Relaxed structures from a DFT study of a neutral Ge atom on Si's site in clean Si(001)-2×1, strained by −1.5% in its plane

They can include metastable forms and reference structures, such as a clean host or a free molecule. Learned potentials proposed many of the starting structures, and made any amorphous part.

A slab (GeH32Si223), relaxed in r2SCAN+rVV10 with the first 64 atoms held:
256
Lattice="15.1441 0 0 0 15.1441 0 0 0 32.5" pbc="T T F"
H 1.122 1.893 6
H 2.664 1.893 6
H 4.908 1.893 6
H 6.45 1.893 6
H 8.694 1.893 6
H 10.236 1.893 6
H 12.48 1.893 6
H 14.022 1.893 6
H 1.122 5.679 6
H 2.664 5.679 6
H 4.908 5.679 6
H 6.45 5.679 6
H 8.694 5.679 6
H 10.236 5.679 6
H 12.48 5.679 6
H 14.022 5.679 6
H 1.122 9.465 6
H 2.664 9.465 6
H 4.908 9.465 6
H 6.45 9.465 6
H 8.694 9.465 6
H 10.236 9.465 6
H 12.48 9.465 6
H 14.022 9.465 6
H 1.122 13.251 6
H 2.664 13.251 6
H 4.908 13.251 6
H 6.45 13.251 6
H 8.694 13.251 6
H 10.236 13.251 6
H 12.48 13.251 6
H 14.022 13.251 6
Si 0 1.893 6.98
Si 3.786 1.893 6.98
Si 7.572 1.893 6.98
Si 11.358 1.893 6.98
Si 0 5.679 6.98
Si 3.786 5.679 6.98
Si 7.572 5.679 6.98
Si 11.358 5.679 6.98
Si 0 9.465 6.98
Si 3.786 9.465 6.98
Si 7.572 9.465 6.98
Si 11.358 9.465 6.98
Si 0 13.251 6.98
Si 3.786 13.251 6.98
Si 7.572 13.251 6.98
Si 11.358 13.251 6.98
Si 0 0 8.354
Si 3.786 0 8.354
Si 7.572 0 8.354
Si 11.358 0 8.354
Si 0 3.786 8.354
Si 3.786 3.786 8.354
Si 7.572 3.786 8.354
Si 11.358 3.786 8.354
Si 0 7.572 8.354
Si 3.786 7.572 8.354
Si 7.572 7.572 8.354
Si 11.358 7.572 8.354
Si 0 11.358 8.354
Si 3.786 11.358 8.354
Si 7.572 11.358 8.354
Si 11.358 11.358 8.354
Si 1.893 0 9.723
Si 5.679 0 9.73
Si 9.465 0 9.723
Si 13.251 0 9.73
Si 1.893 3.786 9.723
Si 5.678 3.783 9.728
Si 9.467 3.783 9.72
Si 13.251 3.786 9.73
Si 1.893 7.572 9.723
Si 5.679 7.572 9.73
Si 9.465 7.572 9.723
Si 13.251 7.572 9.73
Si 1.893 11.358 9.723
Si 5.678 11.361 9.728
Si 9.467 11.361 9.72
Si 13.251 11.358 9.73
Si 1.893 1.893 11.093
Si 5.679 1.892 11.108
Si 9.465 1.892 11.094
Si 13.251 1.893 11.107
Si 1.893 5.679 11.094
Si 5.676 5.675 11.103
Si 9.469 5.675 11.089
Si 13.251 5.679 11.108
Si 1.893 9.465 11.094
Si 5.676 9.469 11.103
Si 9.469 9.469 11.089
Si 13.251 9.465 11.108
Si 1.893 13.251 11.093
Si 5.679 13.252 11.107
Si 9.465 13.252 11.094
Si 13.251 13.251 11.107
Si 0.008 1.893 12.475
Si 3.778 1.893 12.475
Si 7.58 1.889 12.475
Si 11.35 1.893 12.475
Si 0.008 5.679 12.475
Si 3.778 5.679 12.476
Si 7.58 5.653 12.457
Si 11.35 5.679 12.476
Si 0.008 9.465 12.475
Si 3.778 9.466 12.476
Si 7.58 9.491 12.457
Si 11.35 9.466 12.476
Si 0.008 13.251 12.475
Si 3.778 13.252 12.475
Si 7.58 13.254 12.475
Si 11.35 13.252 12.475
Si 0.018 0 13.849
Si 3.777 0 13.85
Si 11.349 0 13.85
Si 0.009 3.785 13.85
Si 3.768 3.786 13.849
Si 7.581 3.779 13.85
Si 11.341 3.786 13.849
Si 0.018 7.572 13.85
Si 0.009 11.358 13.85
Si 3.768 11.359 13.849
Si 7.581 11.364 13.85
Si 11.341 11.359 13.849
Si 7.59 0 13.85
Si 3.771 7.572 13.851
Ge 7.591 7.572 13.851
Si 11.356 7.572 13.851
Si 5.684 0 15.198
Si 13.257 0 15.198
Si 5.673 3.786 15.197
Si 13.246 3.786 15.198
Si 5.658 7.572 15.218
Si 13.261 7.572 15.199
Si 5.673 11.358 15.197
Si 13.246 11.358 15.198
Si 1.898 0 15.251
Si 9.471 0 15.251
Si 1.888 3.786 15.251
Si 9.461 3.786 15.25
Si 1.895 7.572 15.252
Si 9.498 7.572 15.272
Si 1.888 11.358 15.251
Si 9.461 11.358 15.25
Si 1.893 1.893 16.636
Si 5.679 1.893 16.562
Si 9.465 1.893 16.636
Si 13.251 1.893 16.562
Si 1.893 5.678 16.637
Si 5.674 5.675 16.568
Si 9.47 5.675 16.643
Si 13.252 5.678 16.562
Si 1.893 9.466 16.637
Si 5.675 9.469 16.568
Si 9.47 9.469 16.643
Si 13.252 9.466 16.563
Si 1.893 13.251 16.636
Si 5.679 13.251 16.562
Si 9.466 13.251 16.636
Si 13.251 13.251 16.562
Si 3.824 1.894 17.974
Si 7.534 1.893 17.973
Si 11.397 1.893 17.974
Si 15.106 1.893 17.974
Si 3.821 5.675 17.979
Si 7.534 5.68 17.974
Si 11.4 5.675 17.979
Si 15.106 5.679 17.974
Si 3.821 9.469 17.979
Si 7.534 9.464 17.974
Si 11.4 9.468 17.979
Si 15.106 9.466 17.975
Si 11.397 13.25 17.974
Si 3.824 13.251 17.974
Si 7.534 13.252 17.973
Si 15.106 13.252 17.974
Si 3.819 0 19.347
Si 7.488 0 19.348
Si 11.392 -0.001 19.347
Si 15.06 0 19.349
Si 7.539 3.786 19.347
Si 15.111 3.786 19.348
Si 3.819 7.572 19.348
Si 7.488 7.572 19.349
Si 11.392 7.571 19.349
Si 15.06 7.572 19.349
Si 7.539 11.358 19.347
Si 15.111 11.359 19.348
Si 3.868 3.784 19.353
Si 11.445 3.783 19.353
Si 3.868 11.361 19.352
Si 11.445 11.36 19.353
Si 1.864 0.001 20.606
Si 1.92 3.786 20.608
Si 9.494 3.785 20.605
Si 1.864 7.573 20.606
Si 9.437 7.571 20.605
Si 1.92 11.361 20.608
Si 9.494 11.358 20.606
Si 9.436 15.143 20.604
Si 5.647 0 20.833
Si 13.219 -0.001 20.835
Si 5.711 3.786 20.834
Si 13.285 3.785 20.837
Si 5.647 7.572 20.834
Si 13.22 7.572 20.835
Si 5.711 11.359 20.834
Si 13.285 11.36 20.837
Si 1.891 1.893 21.959
Si 9.465 1.891 21.956
Si 1.893 5.68 21.958
Si 9.465 5.678 21.958
Si 1.893 9.467 21.957
Si 9.465 9.464 21.956
Si 1.892 13.254 21.96
Si 9.464 13.25 21.958
Si 5.679 1.893 22.248
Si 5.679 5.679 22.248
Si 13.252 5.679 22.25
Si 5.679 9.465 22.248
Si 13.252 9.465 22.25
Si 5.679 13.252 22.248
Si 13.252 1.892 22.25
Si 13.252 13.252 22.251
Si 0.102 1.779 23.515
Si 7.674 1.781 23.509
Si 3.684 2.005 23.51
Si 11.256 2.005 23.51
Si 3.685 5.566 23.512
Si 11.257 5.567 23.512
Si 0.102 5.791 23.513
Si 7.674 5.793 23.513
Si 0.103 9.352 23.512
Si 7.674 9.354 23.51
Si 3.684 9.577 23.51
Si 11.256 9.578 23.511
Si 3.685 13.138 23.513
Si 11.256 13.139 23.512
Si 0.102 13.364 23.515
Si 7.673 13.365 23.513
Si 2.796 -0.001 24.254
Si 10.364 0 24.252
Si 0.99 3.785 24.255
Si 8.563 3.788 24.252
Si 2.797 7.571 24.254
Si 10.366 7.572 24.253
Si 0.992 11.358 24.254
Si 8.562 11.359 24.253
Si 0.585 0 25.014
Si 8.153 0.002 25.01
Si 3.203 3.785 25.01
Si 10.775 3.785 25.009
Si 0.585 7.572 25.01
Si 8.154 7.574 25.01
Si 3.205 11.357 25.01
Si 10.774 11.358 25.009
